Relaxed structures: Fm-3m ThN(110) on Fd-3m TiW(110) [bcc (110)]

3 cells of ThN(110) on 2 of TiW(110), with [1-1-2] along [001]; the film is strained by +0.3% and +0.3% in the plane and −0.2% along its normal. The learned potential PET-MAD placed the film on the substrate, for up to three pairs of terminations. DFT then relaxed up to 6 Å on each side of the interface, with the rest of the substrate held and the rest of the film rigid, and the same atoms of each slab alone.

The interface (21 N, 21 Th, 24 Ti and 24 W atoms), relaxed in r2SCAN+rVV10:
90
Lattice="0 6.3411 0 -8.9677 0 0 0 0 38.4" pbc="T T F"
Ti -6.725 3.147 7.166
Ti -2.241 3.147 7.166
Ti -4.483 4.777 7.169
Ti 0.001 4.777 7.169
W -6.725 0.003 7.347
W -2.241 0.003 7.347
W -4.484 1.574 7.352
W 0 1.574 7.352
Ti -6.726 1.586 9.449
Ti -2.243 1.586 9.449
W -4.485 3.178 9.41
W -0.001 3.178 9.41
W -6.726 4.745 9.409
W -2.242 4.745 9.409
Ti -4.485 6.337 9.451
Ti -0.001 6.337 9.451
W -6.726 0 11.671
W -2.242 0 11.671
W -4.484 1.585 11.671
W 0 1.585 11.671
Ti -6.726 3.171 11.671
Ti -2.242 3.171 11.671
Ti -4.484 4.756 11.671
Ti 0 4.756 11.671
Ti -8.963 0.011 13.891
Ti -4.492 -0.001 13.926
Ti -6.716 1.587 13.926
Ti -2.243 1.575 13.892
W -8.962 3.162 13.914
W -4.479 3.175 13.885
W -6.728 4.752 13.884
W -2.245 4.766 13.914
W -6.742 0.044 16.101
W -4.462 1.545 16.103
Ti -2.233 3.182 16.114
Ti -0.001 4.748 16.114
W -0.003 1.616 16.156
Ti -6.739 3.125 16.156
Ti -4.464 4.804 16.155
W -2.233 6.314 16.157
W -4.525 3.174 18.086
W -6.674 4.761 18.084
Ti -2.311 1.642 18.185
Ti -8.888 6.292 18.188
W -0.029 3.221 18.524
W -2.201 4.711 18.523
Ti -6.787 1.66 19.063
Ti -4.409 6.275 19.063
N -8.303 2.696 20.419
N -2.89 5.235 20.418
N -5.595 0.795 20.6
Th -1.111 0.794 20.562
Th -4.091 2.984 20.713
Th -7.095 4.946 20.713
N -2.502 1.805 22.333
Th -1.111 3.964 22.277
N -8.685 6.12 22.332
Th -7.084 1.826 22.375
Th -4.106 6.103 22.375
N -5.595 3.963 22.498
N -8.647 2.936 24.108
N -2.533 5.001 24.109
N -5.59 0.798 24.222
Th -1.11 0.794 24.199
Th -4.08 2.915 24.209
Th -7.108 5.015 24.208
Th -7.088 1.852 26.006
N -2.604 1.852 26.006
N -5.594 3.966 26.006
Th -1.11 3.966 26.006
N -8.583 6.08 26.006
Th -4.099 6.08 26.006
N -5.594 0.791 27.768
Th -1.11 0.799 27.752
N -8.584 2.905 27.768
Th -4.099 2.913 27.752
Th -7.088 5.027 27.752
N -2.605 5.019 27.768
Th -7.095 1.851 29.599
Th -1.117 3.965 29.599
Th -4.106 6.078 29.599
N -2.602 1.865 29.724
N -5.591 3.979 29.724
N -8.58 6.093 29.724
N -5.428 1.036 31.047
N -8.417 3.149 31.047
N -2.439 5.263 31.047
Th -1.18 0.716 31.328
Th -4.169 2.829 31.328
Th -7.158 4.943 31.328

The strained slab of Fm-3m ThN(110) alone (21 N and 21 Th atoms), relaxed in r2SCAN+rVV10:
42
Lattice="0 6.3411 0 -8.9677 0 0 0 0 24" pbc="T T F"
Th -1.173 0.699 6.528
Th -4.162 2.812 6.528
Th -7.151 4.926 6.528
N -5.422 1.043 6.867
N -8.411 3.157 6.867
N -2.432 5.271 6.867
N -2.601 1.838 8.183
N -5.59 3.951 8.183
N -8.58 6.065 8.183
Th -7.098 1.833 8.375
Th -1.119 3.947 8.375
Th -4.109 6.061 8.375
N -5.597 0.779 10.173
Th -1.109 0.793 10.2
N -8.586 2.893 10.173
Th -4.098 2.906 10.2
Th -7.088 5.02 10.2
N -2.607 5.007 10.173
Th -7.086 1.85 12.007
N -2.602 1.85 12.007
N -5.591 3.964 12.007
Th -1.107 3.964 12.007
N -8.581 6.077 12.007
Th -4.097 6.077 12.007
N -5.592 0.789 13.769
Th -1.107 0.797 13.753
N -8.581 2.903 13.769
Th -4.097 2.911 13.753
Th -7.086 5.025 13.753
N -2.603 5.016 13.769
Th -7.093 1.849 15.6
Th -1.114 3.962 15.6
Th -4.104 6.076 15.6
N -2.599 1.863 15.725
N -5.589 3.976 15.725
N -8.578 6.09 15.725
N -5.426 1.033 17.048
N -8.415 3.147 17.048
N -2.436 5.261 17.048
Th -1.178 0.713 17.328
Th -4.167 2.827 17.328
Th -7.156 4.941 17.328
